Relaxed surfaces of Mo3W2Si3 (I4/m)

Miller indices refer to the conventional cell with roughly a = 9.6 Å, c = 4.9 Å. A slab's termination, or an adsorbate's site, needn't be the most stable one. Unless it was free, the lattice is the bulk crystal's, which may come from another functional.

A (101) slab (12 Mo, 12 Si and 8 W atoms), relaxed in RPBE:
32
Lattice="7.3105 0 0 0.8367 7.2624 0 0 0 22.8712" pbc="T T F"
Mo 3.542 0.187 7.725
Si 1.15 1.06 7.857
Si 7.799 4.804 7.923
Mo 5.261 4.895 8.067
Mo 2.565 3.233 8.233
Si 4.951 2.259 8.262
W 7.012 7.233 8.469
W 2.594 5.928 8.902
W 7.191 2.742 9.459
Si 4.935 6.526 10.064
W 2.813 1.489 10.156
Si 0.453 0.378 10.344
Mo 4.514 3.985 10.271
Mo 7.198 5.359 10.517
Si 1.9 3.875 10.743
Mo 5.344 1.201 11.128
Mo 2.803 6.061 11.743
Si 6.247 3.387 12.128
Mo 0.949 1.903 12.354
Si 7.694 6.884 12.527
Mo 3.633 3.277 12.6
W 5.334 5.773 12.715
Si 3.212 0.737 12.807
W 0.956 4.52 13.413
W 5.554 1.334 13.969
W 1.135 0.03 14.402
Mo 5.582 4.029 14.638
Si 3.196 5.003 14.609
Mo 2.886 2.368 14.804
Si 0.349 2.459 14.948
Si 6.997 6.202 15.015
Mo 4.605 7.076 15.147

A (101) slab with O added as an adsorbate (12 Mo, 1 O, 12 Si and 8 W atoms), relaxed in RPBE with the first 17 atoms held:
33
Lattice="7.3105 0 0 0.8367 7.2624 0 0 0 22.8712" pbc="T T F"
Mo 3.542 0.187 6.475
Si 1.15 1.06 6.607
Si 7.799 4.804 6.673
Mo 5.261 4.895 6.817
Si 4.951 2.259 7.012
Mo 2.565 3.233 6.983
W 7.012 7.233 7.219
W 2.594 5.928 7.652
W 7.191 2.742 8.209
Si 4.935 6.526 8.814
W 2.813 1.489 8.906
Mo 4.514 3.985 9.021
Si 0.453 0.378 9.094
Mo 7.198 5.359 9.267
Si 1.9 3.875 9.493
Mo 5.344 1.201 9.878
Mo 2.803 6.061 10.493
Si 6.26 3.395 10.862
Mo 0.948 1.874 11.127
Mo 3.637 3.252 11.345
Si 7.695 6.902 11.274
W 5.328 5.796 11.408
Si 3.195 0.731 11.626
W 0.951 4.544 12.103
W 5.528 1.305 12.729
Si 3.193 5.026 13.247
W 1.115 0.087 13.259
Mo 5.552 4.106 13.357
Mo 2.769 2.414 13.611
Si 7.561 2.574 13.625
Si 7.031 6.202 13.724
Mo 4.664 7.018 13.981
O 2.302 0.686 14.818

A (101) slab with O added as an adsorbate (12 Mo, 1 O, 12 Si and 8 W atoms), relaxed in RPBE with the first 17 atoms held:
33
Lattice="7.3105 0 0 0.8367 7.2624 0 0 0 22.8712" pbc="T T F"
Mo 3.542 0.187 6.475
Si 1.15 1.06 6.607
Si 7.799 4.804 6.673
Mo 5.261 4.895 6.817
Si 4.951 2.259 7.012
Mo 2.565 3.233 6.983
W 7.012 7.233 7.219
W 2.594 5.928 7.652
W 7.191 2.742 8.209
Si 4.935 6.526 8.814
W 2.813 1.489 8.906
Mo 4.514 3.985 9.021
Si 0.453 0.378 9.094
Mo 7.198 5.359 9.267
Si 1.9 3.875 9.493
Mo 5.344 1.201 9.878
Mo 2.803 6.061 10.493
Si 6.262 3.39 10.87
Mo 0.951 1.896 11.117
Si 7.685 6.869 11.269
Mo 3.634 3.262 11.356
W 5.334 5.772 11.399
Si 3.186 0.719 11.666
W 0.98 4.501 12.184
W 5.53 1.328 12.643
W 1.083 0.031 13.144
Si 3.242 5.055 13.312
Mo 5.583 4.039 13.358
Mo 2.804 2.464 13.638
Si 7.592 2.451 13.706
Si 6.927 6.211 13.699
Mo 4.569 7.177 14.112
O 3.45 1.365 15.233

A (101) slab with O added as an adsorbate (12 Mo, 1 O, 12 Si and 8 W atoms), relaxed in RPBE with the first 17 atoms held:
33
Lattice="7.3105 0 0 0.8367 7.2624 0 0 0 22.8712" pbc="T T F"
Mo 3.542 0.187 6.475
Si 1.15 1.06 6.607
Si 7.799 4.804 6.673
Mo 5.261 4.895 6.817
Si 4.951 2.259 7.012
Mo 2.565 3.233 6.983
W 7.012 7.233 7.219
W 2.594 5.928 7.652
W 7.191 2.742 8.209
Si 4.935 6.526 8.814
W 2.813 1.489 8.906
Mo 4.514 3.985 9.021
Si 0.453 0.378 9.094
Mo 7.198 5.359 9.267
Si 1.9 3.875 9.493
Mo 5.344 1.201 9.878
Mo 2.803 6.061 10.493
Si 6.26 3.371 10.856
Mo 0.954 1.888 11.121
Mo 3.635 3.254 11.334
Si 7.689 6.893 11.277
W 5.363 5.767 11.401
Si 3.224 0.7 11.604
W 0.926 4.521 12.158
W 5.516 1.326 12.703
W 1.093 0.06 13.167
Si 3.218 5.061 13.224
Mo 5.584 4.041 13.353
Mo 2.873 2.347 13.509
Si 0.311 2.466 13.684
Si 6.931 6.234 13.681
Mo 4.564 7.021 14.312
O 4.476 7.231 16.001
